Relaxed structures: P-6m2 WC(11-20) on P2/c GdTaO4(001)

2 cells of WC(11-20) on 1 of GdTaO4(001), with [1-100] along [100]; the film is strained by +2.2% and −3.6% in the plane and +0.4% along its normal. The learned potential PET-MAD placed the film on the substrate, for up to three pairs of terminations. DFT then relaxed up to 6 Å on each side of the interface, with the rest of the substrate held and the rest of the film rigid, and the same atoms of each slab alone.

The interface (16 C, 7 Gd, 28 O, 7 Ta and 16 W atoms), relaxed in r2SCAN+rVV10:
74
Lattice="5.141 0 0 0 5.4617 0 0 0 43.2" pbc="T T F"
O 0.25 2.74 6.982
O 3.376 5.14 7.165
Ta 4.482 3.945 8.03
Gd 1.882 1.294 8.082
O 0.667 5.08 8.779
O 3.162 2.975 9.119
O 0.49 2.45 9.586
O 3.096 0.409 9.849
Ta 4.282 1.624 10.674
Gd 1.693 4.163 10.664
O 0.291 0.396 11.473
O 2.929 2.407 11.889
O 0.17 3.023 12.092
O 2.782 5.005 12.515
Gd 1.393 1.283 13.297
Ta 3.963 3.785 13.297
O 0.004 5.005 14.08
O 2.629 3.068 14.575
O 4.988 2.394 14.664
O 2.472 0.457 15.159
Ta 3.654 1.676 15.942
Gd 1.083 4.179 15.942
O 4.835 0.457 16.724
O 2.32 2.394 17.22
O 4.678 3.068 17.309
O 2.163 5.005 17.804
Gd 0.774 1.283 18.587
Ta 3.344 3.785 18.587
O 4.526 5.005 19.369
O 4.346 2.322 19.932
O 2.024 3.111 19.876
O 1.805 0.57 20.502
Gd 0.511 4.223 21.192
Ta 3.058 1.733 21.298
O 3.918 0.285 22.234
O 4.225 3.058 22.43
O 1.823 2.616 22.559
O 1.346 5.114 23.125
Ta 2.981 4.27 23.484
Gd 0.36 1.515 24.188
O 3.744 0.124 24.808
O 3.695 2.869 24.836
C 1.347 2.855 26.243
W 2.925 4.244 26.24
C 1.364 0.187 26.27
W 2.946 1.516 26.263
W 0.426 1.52 27.627
W 0.432 4.251 27.598
C 3.854 0.147 27.654
C 3.851 2.891 27.657
C 1.272 0.15 29.095
W 2.99 1.519 29.104
C 1.272 2.89 29.093
W 2.986 4.25 29.111
W 0.414 4.25 30.548
C 3.854 0.155 30.56
W 0.416 1.52 30.553
C 3.855 2.884 30.56
C 1.275 0.153 32.009
W 2.987 1.52 32.008
C 1.275 2.884 32.009
W 2.987 4.251 32.008
C 3.846 0.152 33.457
W 0.426 1.52 33.462
C 3.846 2.883 33.457
W 0.426 4.251 33.462
C 1.291 0.152 34.933
C 1.291 2.883 34.933
W 2.999 1.521 34.96
W 2.999 4.252 34.96
C 3.975 0.152 36.225
C 3.975 2.882 36.225
W 0.319 1.519 36.275
W 0.319 4.25 36.275

The strained slab of P-6m2 WC(11-20) alone (16 C and 16 W atoms), relaxed in r2SCAN+rVV10:
32
Lattice="5.141 0 0 0 5.4617 0 0 0 23.04" pbc="T T F"
W 2.97 1.519 6.524
W 2.97 4.25 6.524
C 1.472 0.153 6.578
C 1.472 2.884 6.578
C 3.945 0.154 7.882
W 0.5 1.519 7.884
C 3.945 2.884 7.882
W 0.5 4.25 7.884
C 1.358 0.153 9.349
W 3.07 1.519 9.346
C 1.358 2.884 9.349
W 3.07 4.25 9.346
C 3.929 0.154 10.807
W 0.491 1.519 10.799
C 3.929 2.884 10.807
W 0.491 4.25 10.799
C 1.351 0.153 12.256
W 3.063 1.52 12.254
C 1.351 2.883 12.256
W 3.063 4.25 12.254
C 3.922 0.152 13.704
W 0.503 1.519 13.709
C 3.922 2.883 13.704
W 0.503 4.25 13.709
C 1.367 0.151 15.18
W 3.075 1.52 15.207
C 1.367 2.882 15.18
W 3.075 4.251 15.207
C 4.051 0.151 16.472
W 0.395 1.519 16.522
C 4.051 2.882 16.472
W 0.395 4.25 16.522
